Relaxed structures: R-3m RbTmO2(0001) on Fd-3m C(111)

4 cells of RbTmO2(0001) on 7 of C(111), with [11-20] along [2-31]; the film is strained by −2.2% and −2.2% in the plane and +1.2% along its normal. The learned potential PET-MAD placed the film on the substrate, for up to three pairs of terminations. DFT then relaxed up to 6 Å on each side of the interface, with the rest of the substrate held and the rest of the film rigid, and the same atoms of each slab alone.

The slab of Fd-3m C(111) alone (98 C and 7 H atoms), relaxed in r2SCAN+rVV10:
105
Lattice="-1.2582 6.5379 0 -5.0329 -4.3586 0 0 0 28" pbc="T T F"
H -5.031 -1.453 7.022
H -2.515 -1.453 7.022
H -3.773 0.726 7.022
H -1.257 0.726 7.022
H -5.031 2.905 7.022
H -2.515 2.905 7.022
H -1.257 5.085 7.022
C -5.032 -1.453 8.122
C -2.516 -1.453 8.122
C -3.774 0.726 8.122
C -1.258 0.726 8.122
C -5.032 2.905 8.122
C -2.516 2.905 8.122
C -1.258 5.085 8.122
C -5.032 -2.906 8.607
C -3.774 -0.727 8.607
C -1.258 -0.727 8.607
C -5.032 1.452 8.607
C -2.516 1.452 8.607
C -3.774 3.632 8.607
C -1.258 3.632 8.607
C -5.033 -2.906 10.149
C -3.775 -0.727 10.149
C -1.258 -0.727 10.149
C -5.033 1.453 10.149
C -2.516 1.453 10.149
C -3.775 3.632 10.149
C -1.258 3.632 10.149
C -3.774 -2.18 10.661
C -5.033 0 10.661
C -2.516 0 10.661
C -3.774 2.179 10.661
C -1.258 2.179 10.661
C -2.516 4.358 10.661
C -1.258 6.537 10.661
C -3.775 -2.179 12.198
C -5.033 0 12.198
C -2.517 0 12.198
C 0 0 12.198
C -3.775 2.179 12.198
C -1.258 2.179 12.198
C -2.517 4.359 12.198
C -5.033 -1.453 12.712
C -2.517 -1.453 12.712
C -3.775 0.726 12.712
C -1.258 0.726 12.712
C -5.033 2.906 12.712
C -2.517 2.906 12.712
C -1.258 5.085 12.712
C -5.033 -1.453 14.253
C -2.517 -1.453 14.253
C -3.775 0.726 14.253
C -1.258 0.726 14.253
C -5.033 2.906 14.253
C -2.517 2.906 14.253
C -1.258 5.085 14.253
C -5.033 -2.906 14.767
C -3.775 -0.726 14.767
C -1.258 -0.726 14.767
C -5.033 1.453 14.767
C -2.517 1.453 14.767
C -3.775 3.632 14.767
C -1.258 3.632 14.767
C -5.033 -2.906 16.308
C -3.775 -0.726 16.308
C -1.258 -0.726 16.308
C -5.033 1.453 16.308
C -2.517 1.453 16.308
C -3.775 3.632 16.308
C -1.258 3.632 16.308
C -3.775 -2.179 16.821
C -5.033 0 16.821
C -2.517 0 16.821
C 0 0 16.821
C -3.775 2.179 16.821
C -1.258 2.179 16.821
C -2.517 4.359 16.821
C -3.776 -2.18 18.379
C -5.034 0.001 18.378
C -2.516 -0.001 18.379
C 0 0.002 18.378
C -3.774 2.178 18.379
C -1.258 2.181 18.378
C -2.517 4.36 18.378
C -5.033 -1.452 18.861
C -2.518 -1.454 18.861
C -3.774 0.725 18.861
C -1.258 0.728 18.86
C -5.032 2.905 18.861
C -2.517 2.907 18.861
C -1.259 5.087 18.861
C -5.032 -1.452 20.549
C -3.774 0.728 20.55
C -1.257 0.727 20.549
C -2.516 2.906 20.55
C -1.257 5.085 20.549
C -2.515 -1.451 20.55
C -5.032 2.907 20.551
C -5.032 -2.905 20.816
C -3.774 -0.725 20.816
C -1.257 -0.726 20.817
C -5.032 1.454 20.816
C -2.515 1.454 20.817
C -3.774 3.634 20.817
C -1.258 3.632 20.816

The strained slab of R-3m RbTmO2(0001) alone (24 O, 12 Rb and 12 Tm atoms), relaxed in r2SCAN+rVV10:
48
Lattice="-1.2582 6.5379 0 -5.0329 -4.3586 0 0 0 33.6" pbc="T T F"
Rb -0.805 1.894 7.299
Rb -1.434 5.163 7.299
O -4.516 -3.903 9.088
O -5.145 -0.634 9.088
O -2.515 1.567 9.187
O -3.144 4.836 9.187
Tm -3.808 -2.072 10.202
Tm -4.437 1.197 10.202
Tm -1.317 0.103 10.342
Tm -1.946 3.372 10.342
O -3.229 -0.265 11.395
O -0.646 1.927 11.443
O -3.858 3.004 11.395
O -1.275 5.196 11.443
Rb -5.08 -0.622 13.532
Rb -2.563 1.557 13.532
Rb -5.709 2.647 13.532
Rb -3.192 4.826 13.532
O -3.822 -2.074 15.647
O -1.305 0.105 15.647
O -4.451 1.195 15.647
O -1.934 3.374 15.647
Tm -3.193 -0.259 16.801
Tm -0.676 1.921 16.801
Tm -3.822 3.01 16.801
Tm -1.305 5.19 16.801
O -5.08 -0.622 17.956
O -2.564 1.558 17.956
O -5.709 2.647 17.956
O -3.193 4.827 17.956
Rb -3.822 -2.075 20.07
Rb -1.305 0.104 20.07
Rb -4.451 1.194 20.07
Rb -1.934 3.373 20.07
O -0.71 1.914 22.13
O -1.339 5.183 22.13
O -3.16 -0.253 22.177
O -3.79 3.016 22.177
Tm -5.072 -0.622 23.299
Tm -5.702 2.646 23.299
Tm -2.574 1.554 23.442
Tm -3.203 4.823 23.442
O -3.873 -2.085 24.485
O -4.502 1.184 24.485
O -1.246 0.115 24.577
O -1.875 3.384 24.577
Rb -0.56 1.941 26.441
Rb -1.189 5.21 26.441
